Relaxed structures: Pm-3m LaPd3(100) on Im-3m Ta(100)

5 cells of LaPd3(100) on 8 of Ta(100), with [02-1] along [01-1]; the film is strained by −0.4% and −0.4% in the plane and +0.5% along its normal. The learned potential PET-MAD placed the film on the substrate, for up to three pairs of terminations. DFT then relaxed up to 6 Å on each side of the interface, with the rest of the substrate held and the rest of the film rigid, and the same atoms of each slab alone.

The interface (15 La, 45 Pd and 56 Ta atoms), relaxed in r2SCAN+rVV10:
116
Lattice="6.588 6.588 0 -6.588 6.588 0 0 0 35.84" pbc="T T F"
Ta -0.006 3.293 6.789
Ta 3.288 3.293 6.789
Ta -3.3 6.587 6.789
Ta -0.006 6.587 6.789
Ta 3.288 6.587 6.789
Ta 6.582 6.587 6.789
Ta -0.006 9.881 6.789
Ta 3.288 9.881 6.789
Ta 1.643 1.644 8.229
Ta -1.651 4.938 8.229
Ta 1.643 4.938 8.229
Ta 4.937 4.938 8.229
Ta -1.651 8.232 8.229
Ta 1.643 8.232 8.229
Ta 4.937 8.232 8.229
Ta 1.643 11.526 8.229
Ta -0.002 3.292 9.895
Ta 3.292 3.292 9.895
Ta -3.296 6.586 9.895
Ta -0.002 6.586 9.895
Ta 3.292 6.586 9.895
Ta 6.586 6.586 9.895
Ta -0.002 9.88 9.895
Ta 3.292 9.88 9.895
Ta -1.647 1.647 11.573
Ta 1.647 1.647 11.573
Ta -4.941 4.941 11.573
Ta -1.647 4.941 11.573
Ta 1.647 4.941 11.573
Ta 4.941 4.941 11.573
Ta -1.647 8.235 11.573
Ta 1.647 8.235 11.573
Ta 0 3.295 13.221
Ta 3.298 3.304 13.207
Ta -6.578 6.586 13.207
Ta -3.294 6.589 13.207
Ta -0.008 6.592 13.207
Ta 3.294 6.589 13.207
Ta 0 9.883 13.21
Ta 3.292 9.874 13.207
Ta -1.673 4.922 14.843
Ta 1.627 4.969 14.843
Ta 1.614 8.217 14.844
Ta 4.962 8.21 14.843
Ta -4.915 8.257 14.843
Ta -1.665 8.269 14.844
Ta -1.613 11.55 14.844
Ta 1.667 11.497 14.844
Ta 0 3.296 16.427
Ta 3.324 3.398 16.497
Ta -6.485 6.56 16.497
Ta -3.294 6.59 16.496
Ta -0.102 6.619 16.497
Ta 3.294 6.589 16.496
Ta 3.265 9.781 16.497
Ta 0 9.884 16.477
Pd -1.369 1.621 17.936
Pd 1.674 1.926 17.936
Pd -1.674 4.665 17.936
Pd 1.37 4.969 17.936
Pd 1.424 8.185 18.007
Pd -1.698 8.46 18.006
Pd 1.699 11.307 18.007
Pd -1.425 11.582 18.006
Pd -3.294 6.59 19.07
Pd 3.293 6.59 19.07
Pd -0.001 3.297 20.081
La -0.001 9.885 20.383
La 2.7 4.304 20.513
La -1.008 5.998 20.512
La -5.582 7.184 20.512
La 3.886 8.878 20.511
Pd -4.015 4.673 20.753
Pd 5.211 5.872 20.752
Pd 1.376 7.311 20.752
Pd -2.576 8.509 20.752
Pd -0.702 1.379 22.637
Pd 1.918 2.596 22.637
Pd -1.92 3.998 22.637
Pd 0.699 5.216 22.638
Pd -3.295 6.592 22.648
Pd 3.293 6.591 22.648
Pd -0.616 7.922 22.68
Pd 1.962 9.271 22.68
Pd -1.965 10.5 22.68
Pd 0.614 11.848 22.681
La 2.633 4.614 24.739
La -1.32 5.932 24.739
La -5.273 7.25 24.739
La 3.95 8.567 24.739
La -0.002 9.885 24.739
Pd 0 3.298 24.755
Pd -3.953 4.616 24.755
Pd 5.27 5.933 24.755
Pd 1.317 7.251 24.755
Pd -2.635 8.569 24.755
Pd -0.657 1.321 26.878
Pd 1.98 2.637 26.877
Pd -1.973 3.955 26.877
Pd 0.661 5.273 26.878
Pd -3.292 6.591 26.878
Pd 3.298 6.59 26.877
Pd -0.655 7.907 26.877
Pd 1.979 9.226 26.878
Pd -1.974 10.544 26.878
Pd 0.662 11.86 26.877
Pd 0.002 3.298 28.709
Pd -3.951 4.615 28.709
Pd 5.273 5.933 28.709
Pd 1.32 7.251 28.709
Pd -2.633 8.568 28.709
La 2.635 4.62 29.094
La -1.318 5.938 29.094
La -5.271 7.255 29.094
La 3.953 8.573 29.094
La 0 9.89 29.094

The strained slab of Pm-3m LaPd3(100) alone (15 La and 45 Pd atoms), relaxed in r2SCAN+rVV10:
60
Lattice="6.588 6.588 0 -6.588 6.588 0 0 0 24" pbc="T T F"
Pd 0.862 7.964 6.666
Pd -1.929 9.018 6.665
Pd 1.917 10.755 6.666
Pd -0.876 11.808 6.666
Pd -0.773 1.432 6.806
Pd 1.858 2.531 6.806
Pd -1.87 4.065 6.805
Pd 0.761 5.163 6.806
Pd -3.301 6.593 6.848
Pd 3.287 6.592 6.849
La 2.754 4.494 8.647
La -1.202 6.058 8.647
La -5.398 7.126 8.648
La 3.822 8.691 8.648
La -0.006 9.886 8.602
Pd -0.006 3.298 8.89
Pd -3.888 4.699 9.119
Pd 5.182 6.004 9.118
Pd 1.395 7.18 9.118
Pd -2.712 8.486 9.118
Pd -0.675 1.373 10.944
Pd 1.919 2.629 10.944
Pd -1.931 3.966 10.944
Pd 0.663 5.223 10.944
Pd -3.3 6.592 11.004
Pd 3.288 6.591 11.004
Pd -0.637 7.918 10.954
Pd 1.961 9.254 10.954
Pd -1.973 10.518 10.954
Pd 0.626 11.852 10.954
Pd -0.005 3.298 13.014
Pd -3.958 4.616 13.014
La 2.628 4.614 12.998
La -1.325 5.932 12.998
Pd 5.266 5.933 13.014
La -5.277 7.25 12.998
Pd 1.313 7.251 13.014
Pd -2.64 8.569 13.014
La 3.946 8.567 12.998
La -0.007 9.885 12.998
Pd -0.661 1.321 15.137
Pd 1.975 2.637 15.136
Pd -1.977 3.955 15.136
Pd 0.656 5.273 15.137
Pd -3.296 6.591 15.137
Pd 3.293 6.59 15.136
Pd -0.66 7.907 15.136
Pd 1.974 9.226 15.137
Pd -1.979 10.544 15.137
Pd 0.658 11.86 15.136
Pd -0.002 3.298 16.968
Pd -3.955 4.615 16.968
Pd 5.268 5.933 16.968
Pd 1.315 7.251 16.968
Pd -2.637 8.568 16.968
La 2.63 4.62 17.353
La -1.322 5.938 17.353
La -5.275 7.255 17.353
La 3.948 8.573 17.353
La -0.005 9.89 17.353
